Relaxed structures from a DFT study of these cases:
- the B-H pair (interstitial B and interstitial H) in Cu (Fm-3m); 108-site supercell
- interstitial B in Cu (Fm-3m); 108-site supercell
- interstitial H in Cu (Fm-3m); 108-site supercell

They can include metastable forms, forms that only their symmetry keeps from distorting, and reference structures, such as a clean host or a free molecule. Many lattices were held, and may come from another functional. Learned potentials proposed many of the starting structures, and made any amorphous part.

A supercell with interstitial B and interstitial H (1 B, 108 Cu and 1 H atoms), relaxed in r2SCAN:
110
Lattice="0 0 10.7158 10.7158 0 0 0 10.7158 0" pbc="T T T"
Cu 10.714 1.63 1.784
Cu 3.608 1.75 1.786
Cu 7.109 1.754 1.798
B 0.057 3.572 1.843
Cu 1.98 3.572 1.777
Cu 5.353 3.572 1.794
Cu 8.8 3.572 1.829
Cu 3.608 5.393 1.786
Cu 7.109 5.39 1.798
Cu 10.714 5.514 1.784
Cu 1.814 7.175 1.787
Cu 5.355 7.164 1.788
Cu 8.901 7.176 1.791
Cu 0.001 8.93 1.787
Cu 3.584 8.93 1.787
Cu 7.126 8.93 1.788
Cu 1.814 10.685 1.787
Cu 5.355 10.696 1.788
Cu 8.901 10.683 1.791
Cu 1.793 1.781 3.579
Cu 5.354 1.768 3.589
Cu 8.917 1.767 3.59
Cu 3.607 3.572 3.606
Cu 7.109 3.572 3.604
Cu 1.793 5.362 3.579
Cu 5.354 5.376 3.589
Cu 8.917 5.377 3.59
Cu 0.001 7.175 3.6
Cu 3.574 7.15 3.579
Cu 7.133 7.154 3.582
Cu 1.799 8.93 3.585
Cu 5.353 8.93 3.583
Cu 8.915 8.93 3.586
Cu 0.001 10.685 3.6
Cu 3.574 10.709 3.579
Cu 7.133 10.705 3.582
Cu 10.707 3.572 3.766
Cu 0 1.75 5.394
Cu 3.577 1.776 5.363
Cu 7.133 1.775 5.365
Cu 1.82 3.572 5.393
Cu 5.357 3.572 5.375
Cu 8.895 3.572 5.403
Cu 0 5.393 5.394
Cu 3.577 5.368 5.363
Cu 7.133 5.368 5.365
Cu 1.793 7.15 5.36
Cu 5.354 7.153 5.363
Cu 8.92 7.155 5.364
Cu 0.001 8.93 5.37
Cu 3.577 8.93 5.363
Cu 7.134 8.93 5.363
Cu 1.793 10.709 5.36
Cu 5.354 10.707 5.363
Cu 8.92 10.705 5.364
Cu 1.803 1.768 7.14
Cu 5.354 1.772 7.14
Cu 8.915 1.764 7.143
Cu 0.008 3.572 7.139
Cu 3.589 3.572 7.143
Cu 7.122 3.572 7.145
Cu 1.803 5.376 7.14
Cu 5.354 5.372 7.14
Cu 8.915 5.38 7.143
Cu 0.002 7.164 7.141
Cu 3.577 7.153 7.14
Cu 7.134 7.156 7.139
Cu 1.797 8.93 7.139
Cu 5.354 8.93 7.14
Cu 8.919 8.93 7.141
Cu 0.002 10.696 7.141
Cu 3.577 10.707 7.14
Cu 7.134 10.704 7.139
Cu 0.012 1.754 8.895
Cu 3.579 1.775 8.919
Cu 7.127 1.766 8.913
Cu 1.818 3.572 8.895
Cu 5.359 3.572 8.908
Cu 8.912 3.572 8.86
Cu 0.012 5.39 8.895
Cu 3.579 5.368 8.919
Cu 7.127 5.378 8.913
Cu 1.796 7.154 8.919
Cu 5.353 7.156 8.92
Cu 8.923 7.155 8.917
Cu 0.002 8.93 8.912
Cu 3.577 8.93 8.92
Cu 7.135 8.93 8.921
Cu 1.796 10.705 8.919
Cu 5.353 10.704 8.92
Cu 8.923 10.705 8.917
Cu 0.043 3.572 10.586
H 8.841 3.572 10.627
Cu 8.917 1.736 10.703
Cu 1.804 1.767 10.703
Cu 5.357 1.764 10.701
Cu 3.617 3.572 10.681
Cu 7.074 3.572 10.697
Cu 1.804 5.377 10.703
Cu 5.357 5.38 10.701
Cu 8.917 5.408 10.703
Cu 0.005 7.176 10.687
Cu 3.578 7.155 10.706
Cu 7.131 7.155 10.709
Cu 1.8 8.93 10.7
Cu 5.355 8.93 10.705
Cu 8.917 8.93 10.703
Cu 0.005 10.683 10.687
Cu 3.578 10.705 10.706
Cu 7.131 10.705 10.709

A supercell with interstitial B and interstitial H (1 B, 108 Cu and 1 H atoms), relaxed in r2SCAN:
110
Lattice="0 0 10.7158 10.7158 0 0 0 10.7158 0" pbc="T T T"
Cu 0 1.56 1.786
Cu 3.603 1.763 1.786
Cu 7.113 1.763 1.786
B 0 3.477 1.786
Cu 1.943 3.583 1.786
Cu 5.358 3.572 1.786
Cu 8.772 3.583 1.786
Cu 0 5.424 1.786
Cu 3.609 5.382 1.786
Cu 7.107 5.382 1.786
H 0 7.192 1.786
Cu 1.841 7.164 1.786
Cu 5.358 7.158 1.786
Cu 8.875 7.164 1.786
Cu 3.591 8.928 1.786
Cu 7.124 8.928 1.786
Cu 0 8.998 1.786
Cu 1.836 10.677 1.786
Cu 5.358 10.703 1.786
Cu 8.88 10.677 1.786
Cu 3.582 -0.001 3.582
Cu 7.134 -0.001 3.582
Cu 1.792 1.778 3.578
Cu 5.358 1.775 3.586
Cu 8.923 1.778 3.578
Cu 3.605 3.57 3.601
Cu 7.111 3.57 3.601
Cu 1.812 5.361 3.598
Cu 5.358 5.371 3.589
Cu 8.904 5.361 3.598
Cu 0 7.164 3.627
Cu 3.581 7.151 3.586
Cu 7.135 7.151 3.586
Cu 1.81 8.935 3.596
Cu 5.358 8.933 3.584
Cu 8.906 8.935 3.596
Cu 0 10.677 3.622
Cu 0 3.583 3.729
Cu 1.796 -0.001 5.368
Cu 8.92 -0.001 5.368
Cu 0 1.763 5.389
Cu 3.578 1.781 5.364
Cu 7.138 1.781 5.364
Cu 1.815 3.57 5.391
Cu 5.358 3.571 5.375
Cu 8.9 3.57 5.391
Cu 0 5.382 5.395
Cu 3.584 5.364 5.37
Cu 7.131 5.364 5.37
Cu 1.8 7.151 5.367
Cu 5.358 7.155 5.367
Cu 8.916 7.151 5.367
Cu 0 8.928 5.377
Cu 3.582 8.935 5.368
Cu 7.134 8.935 5.368
Cu 5.358 10.714 5.366
Cu 1.8 1.775 7.144
Cu 5.358 1.778 7.144
Cu 8.916 1.775 7.144
Cu 0 3.572 7.144
Cu 3.589 3.571 7.144
Cu 7.127 3.571 7.144
Cu 1.803 5.371 7.144
Cu 5.358 5.37 7.144
Cu 8.912 5.371 7.144
Cu 0 7.158 7.144
Cu 3.581 7.155 7.144
Cu 7.135 7.155 7.144
Cu 1.798 8.933 7.144
Cu 5.358 8.936 7.144
Cu 8.918 8.933 7.144
Cu 0 10.703 7.144
Cu 3.58 10.714 7.144
Cu 7.136 10.714 7.144
Cu 1.796 -0.001 8.92
Cu 8.92 -0.001 8.92
Cu 0 1.763 8.899
Cu 3.578 1.781 8.924
Cu 7.138 1.781 8.924
Cu 1.815 3.57 8.897
Cu 5.358 3.571 8.913
Cu 8.9 3.57 8.897
Cu 0 5.382 8.893
Cu 3.584 5.364 8.917
Cu 7.131 5.364 8.917
Cu 1.8 7.151 8.921
Cu 5.358 7.155 8.921
Cu 8.916 7.151 8.921
Cu 0 8.928 8.91
Cu 3.582 8.935 8.92
Cu 7.134 8.935 8.92
Cu 5.358 10.714 8.922
Cu 0 3.583 10.558
Cu 3.582 -0.001 10.705
Cu 7.134 -0.001 10.705
Cu 1.792 1.778 10.709
Cu 5.358 1.775 10.702
Cu 8.923 1.778 10.709
Cu 3.605 3.57 10.686
Cu 7.111 3.57 10.686
Cu 1.812 5.361 10.69
Cu 5.358 5.371 10.698
Cu 8.904 5.361 10.69
Cu 0 7.164 10.661
Cu 3.581 7.151 10.702
Cu 7.135 7.151 10.702
Cu 1.81 8.935 10.692
Cu 5.358 8.933 10.704
Cu 8.906 8.935 10.692
Cu 0 10.677 10.666

A supercell with interstitial B and interstitial H (1 B, 108 Cu and 1 H atoms), relaxed in r2SCAN:
110
Lattice="0 0 10.7158 10.7158 0 0 0 10.7158 0" pbc="T T T"
Cu 1.813 10.685 1.743
Cu 10.701 1.634 1.771
Cu 3.616 1.769 1.776
Cu 7.116 1.76 1.784
B 0.003 3.573 1.789
Cu 1.948 3.578 1.778
Cu 5.365 3.576 1.784
Cu 8.774 3.575 1.785
Cu 3.606 5.387 1.784
Cu 7.115 5.386 1.784
Cu 0.001 5.517 1.787
Cu 1.815 7.173 1.78
Cu 5.362 7.155 1.782
Cu 8.898 7.171 1.782
Cu 3.596 8.92 1.774
Cu 7.128 8.928 1.781
Cu 10.704 8.92 1.774
Cu 5.361 10.701 1.779
Cu 8.898 10.683 1.779
H 1.784 0.004 3.57
Cu 1.797 1.827 3.583
Cu 5.364 1.779 3.585
Cu 8.917 1.78 3.585
Cu 3.611 3.576 3.6
Cu 7.116 3.574 3.6
Cu 1.8 5.37 3.586
Cu 5.363 5.371 3.586
Cu 8.917 5.37 3.583
Cu 3.585 7.146 3.579
Cu 7.137 7.148 3.577
Cu 10.709 7.173 3.601
Cu 1.799 8.891 3.585
Cu 5.36 8.924 3.58
Cu 8.912 8.923 3.584
Cu 3.616 10.711 3.578
Cu 7.137 10.709 3.578
Cu 10.673 10.685 3.599
Cu 10.708 3.578 3.734
Cu 3.59 1.789 5.376
Cu 7.139 1.78 5.367
Cu 10.705 1.769 5.401
Cu 1.814 3.576 5.397
Cu 5.364 3.575 5.377
Cu 8.9 3.576 5.394
Cu 3.582 5.364 5.368
Cu 7.139 5.364 5.365
Cu 10.714 5.387 5.392
Cu 1.793 7.146 5.371
Cu 5.362 7.146 5.366
Cu 8.917 7.146 5.366
Cu 3.587 8.92 5.373
Cu 7.136 8.927 5.364
Cu 10.704 8.92 5.382
Cu 1.792 10.711 5.402
Cu 5.361 10.709 5.369
Cu 8.918 10.709 5.371
Cu 1.8 1.779 7.15
Cu 5.363 1.777 7.149
Cu 8.912 1.775 7.15
Cu 3.591 3.575 7.15
Cu 7.13 3.573 7.147
Cu 1.8 5.371 7.149
Cu 5.36 5.367 7.146
Cu 8.914 5.372 7.146
Cu 3.58 7.146 7.147
Cu 7.135 7.148 7.144
Cu 10.711 7.155 7.148
Cu 1.794 8.924 7.146
Cu 5.36 8.926 7.146
Cu 8.914 8.926 7.146
Cu 3.583 10.709 7.147
Cu 7.136 10.708 7.145
Cu 10.708 10.701 7.147
Cu 10.714 3.576 7.151
Cu 3.581 1.78 8.925
Cu 7.138 1.78 8.924
Cu 10.714 1.76 8.902
Cu 1.814 3.574 8.902
Cu 5.361 3.573 8.916
Cu 8.901 3.574 8.901
Cu 3.58 5.364 8.925
Cu 7.138 5.365 8.924
Cu 10.714 5.386 8.901
Cu 1.791 7.148 8.923
Cu 5.358 7.148 8.921
Cu 8.919 7.148 8.922
Cu 3.578 8.927 8.922
Cu 7.135 8.927 8.921
Cu 10.711 8.928 8.914
Cu 1.792 10.709 8.923
Cu 5.359 10.708 8.922
Cu 8.919 10.709 8.922
Cu 10.715 3.575 10.56
Cu 1.799 1.78 10.703
Cu 5.364 1.775 10.698
Cu 8.913 1.778 10.699
Cu 3.608 3.576 10.686
Cu 7.115 3.574 10.687
Cu 1.798 5.37 10.703
Cu 5.36 5.372 10.7
Cu 8.918 5.37 10.704
Cu 3.58 7.146 10.703
Cu 7.136 7.148 10.705
Cu 10.712 7.171 10.684
Cu 1.798 8.923 10.698
Cu 5.36 8.926 10.7
Cu 8.91 8.927 10.696
Cu 3.585 10.709 10.704
Cu 7.137 10.709 10.705
Cu 10.708 10.683 10.684

A supercell with interstitial B and interstitial H (1 B, 108 Cu and 1 H atoms), relaxed in r2SCAN:
110
Lattice="0 0 10.7158 10.7158 0 0 0 10.7158 0" pbc="T T T"
Cu 1.805 5.357 0.001
Cu 8.911 5.357 0.001
Cu 0 7.18 0.017
Cu 0 1.625 1.792
Cu 3.605 1.757 1.789
Cu 7.111 1.757 1.789
B 0 3.566 1.792
Cu 1.944 3.566 1.792
Cu 5.358 3.569 1.789
Cu 8.772 3.566 1.792
Cu 3.605 5.381 1.789
Cu 7.11 5.381 1.789
Cu 0 5.508 1.795
Cu 1.818 7.174 1.787
Cu 5.358 7.158 1.785
Cu 8.898 7.174 1.787
Cu 0 8.939 1.791
Cu 3.591 8.931 1.787
Cu 7.125 8.931 1.787
Cu 1.818 10.688 1.791
Cu 5.358 10.701 1.787
Cu 8.898 10.688 1.791
Cu 1.8 1.772 3.586
Cu 5.358 1.77 3.588
Cu 8.916 1.772 3.586
Cu 3.605 3.569 3.601
Cu 7.111 3.569 3.601
Cu 1.8 5.365 3.584
Cu 5.358 5.37 3.584
Cu 8.916 5.365 3.584
Cu 3.58 7.149 3.576
Cu 7.135 7.149 3.576
Cu 0 7.175 3.601
Cu 1.802 8.93 3.584
Cu 5.358 8.93 3.58
Cu 8.914 8.93 3.584
Cu 0 10.685 3.602
Cu 3.581 10.709 3.58
Cu 7.135 10.709 3.58
Cu 0 3.566 3.733
Cu 0 1.756 5.388
Cu 3.581 1.778 5.365
Cu 7.135 1.778 5.365
Cu 1.818 3.567 5.386
Cu 5.358 3.571 5.372
Cu 8.898 3.567 5.386
Cu 0 5.378 5.385
Cu 3.583 5.363 5.359
Cu 7.132 5.363 5.359
Cu 1.8 7.15 5.359
Cu 8.915 7.15 5.359
Cu 5.358 7.152 5.359
Cu 0 8.936 5.369
Cu 3.582 8.932 5.359
Cu 7.134 8.932 5.359
Cu 1.797 10.713 5.361
Cu 5.358 10.71 5.363
Cu 8.919 10.713 5.361
Cu 3.582 -0.001 7.141
Cu 7.134 -0.001 7.141
Cu 1.802 1.774 7.143
Cu 5.358 1.778 7.144
Cu 8.914 1.774 7.143
Cu 0 3.567 7.135
Cu 3.591 3.571 7.142
Cu 7.125 3.571 7.142
Cu 1.811 5.362 7.132
Cu 5.358 5.369 7.142
Cu 8.905 5.362 7.132
Cu 0 7.159 7.101
Cu 3.582 7.153 7.136
Cu 7.134 7.153 7.136
Cu 1.806 8.941 7.133
Cu 5.358 8.934 7.139
Cu 8.909 8.941 7.133
Cu 0 10.705 7.137
Cu 0 1.757 8.899
Cu 3.58 1.782 8.925
Cu 7.135 1.782 8.925
Cu 1.818 3.571 8.9
Cu 5.358 3.573 8.916
Cu 8.898 3.571 8.9
Cu 0 5.341 8.894
Cu 3.581 5.361 8.924
Cu 7.135 5.361 8.924
Cu 1.833 7.15 8.924
Cu 8.883 7.15 8.924
H 0 7.16 8.914
Cu 5.358 7.153 8.921
Cu 3.582 8.938 8.921
Cu 7.134 8.938 8.921
Cu 0 8.973 8.915
Cu 1.8 10.715 8.924
Cu 5.358 10.714 8.922
Cu 8.915 10.715 8.924
Cu 0 3.563 10.566
Cu 1.8 1.774 10.709
Cu 5.358 1.774 10.704
Cu 8.916 1.774 10.709
Cu 3.605 3.569 10.693
Cu 7.11 3.569 10.693
Cu 5.358 5.37 10.703
Cu 3.581 7.15 10.713
Cu 7.135 7.15 10.713
Cu 1.811 8.942 10.711
Cu 5.358 8.932 10.705
Cu 8.905 8.942 10.711
Cu 0 10.689 10.695
Cu 3.583 10.714 10.71
Cu 7.132 10.714 10.71

A supercell with interstitial B and interstitial H (1 B, 108 Cu and 1 H atoms), relaxed in r2SCAN:
110
Lattice="0 0 10.7158 10.7158 0 0 0 10.7158 0" pbc="T T T"
B 10.707 3.581 1.726
Cu 10.712 1.635 1.796
Cu 3.599 1.759 1.786
Cu 7.11 1.754 1.784
Cu 1.937 3.576 1.796
Cu 5.353 3.569 1.78
Cu 8.764 3.567 1.776
Cu 3.605 5.386 1.782
Cu 7.098 5.387 1.769
Cu 0.005 5.523 1.776
Cu 1.818 7.178 1.784
Cu 5.353 7.165 1.778
Cu 8.901 7.19 1.769
Cu 0.003 8.935 1.78
Cu 3.586 8.934 1.782
Cu 7.123 8.935 1.778
Cu 1.813 10.689 1.786
Cu 5.354 10.702 1.782
Cu 8.901 10.683 1.782
Cu 8.858 5.43 3.513
Cu 1.813 1.759 3.591
Cu 5.352 1.765 3.584
Cu 8.908 1.756 3.579
Cu 3.607 3.57 3.599
Cu 7.096 3.563 3.592
Cu 1.816 5.38 3.579
Cu 5.357 5.374 3.581
Cu 0.009 7.192 3.592
Cu 3.585 7.157 3.576
Cu 7.12 7.168 3.574
Cu 1.806 8.935 3.584
Cu 5.354 8.933 3.579
Cu 8.913 8.931 3.581
Cu 0.002 10.681 3.599
Cu 3.581 10.707 3.579
Cu 7.131 10.703 3.576
Cu 0.058 3.514 3.683
H 9.758 4.53 4.531
Cu 0.008 1.74 5.397
Cu 3.586 1.771 5.37
Cu 7.122 1.762 5.366
Cu 8.86 3.506 5.428
Cu 1.832 3.564 5.397
Cu 5.358 3.568 5.374
Cu 0.065 5.428 5.428
Cu 3.581 5.37 5.368
Cu 7.124 5.369 5.367
Cu 1.81 7.166 5.366
Cu 5.356 7.155 5.366
Cu 8.919 7.164 5.367
Cu 0.004 8.93 5.374
Cu 3.584 8.932 5.367
Cu 7.133 8.932 5.366
Cu 1.801 10.702 5.37
Cu 5.356 10.704 5.367
Cu 8.918 10.706 5.368
Cu 1.806 1.766 7.147
Cu 3.596 3.569 7.147
Cu 5.355 5.37 7.149
Cu 7.137 7.151 7.145
Cu 5.359 8.929 7.149
Cu 8.918 8.932 7.149
Cu 0.003 10.691 7.147
Cu 3.582 10.706 7.15
Cu 5.355 1.769 7.151
Cu 8.912 1.756 7.157
Cu 0.009 3.563 7.163
Cu 7.115 3.569 7.154
Cu 1.816 5.375 7.157
Cu 8.912 5.375 7.155
Cu 0.003 7.173 7.154
Cu 3.585 7.156 7.15
Cu 1.803 8.933 7.151
Cu 7.132 10.703 7.15
Cu 0.002 1.745 8.894
Cu 3.578 1.776 8.929
Cu 7.132 1.772 8.929
Cu 1.827 3.57 8.894
Cu 5.353 3.569 8.92
Cu 8.894 3.568 8.89
Cu 0.004 5.394 8.89
Cu 3.581 5.367 8.928
Cu 7.133 5.366 8.927
Cu 1.8 7.156 8.929
Cu 5.358 7.153 8.925
Cu 8.921 7.155 8.927
Cu 0.003 8.935 8.92
Cu 3.58 8.932 8.928
Cu 7.135 8.93 8.925
Cu 1.796 10.71 8.929
Cu 5.356 10.707 8.928
Cu 8.921 10.706 8.928
Cu 0.003 3.569 10.516
Cu 1.792 1.78 10.71
Cu 5.353 1.77 10.703
Cu 8.92 1.775 10.702
Cu 3.597 3.571 10.692
Cu 7.108 3.568 10.682
Cu 1.797 5.367 10.702
Cu 5.353 5.372 10.699
Cu 8.919 5.368 10.701
Cu 0.004 7.179 10.682
Cu 3.577 7.152 10.708
Cu 7.134 7.154 10.703
Cu 1.802 8.934 10.703
Cu 5.355 8.933 10.704
Cu 8.916 8.935 10.699
Cu 0.001 10.691 10.692
Cu 3.575 10.713 10.71
Cu 7.135 10.71 10.708
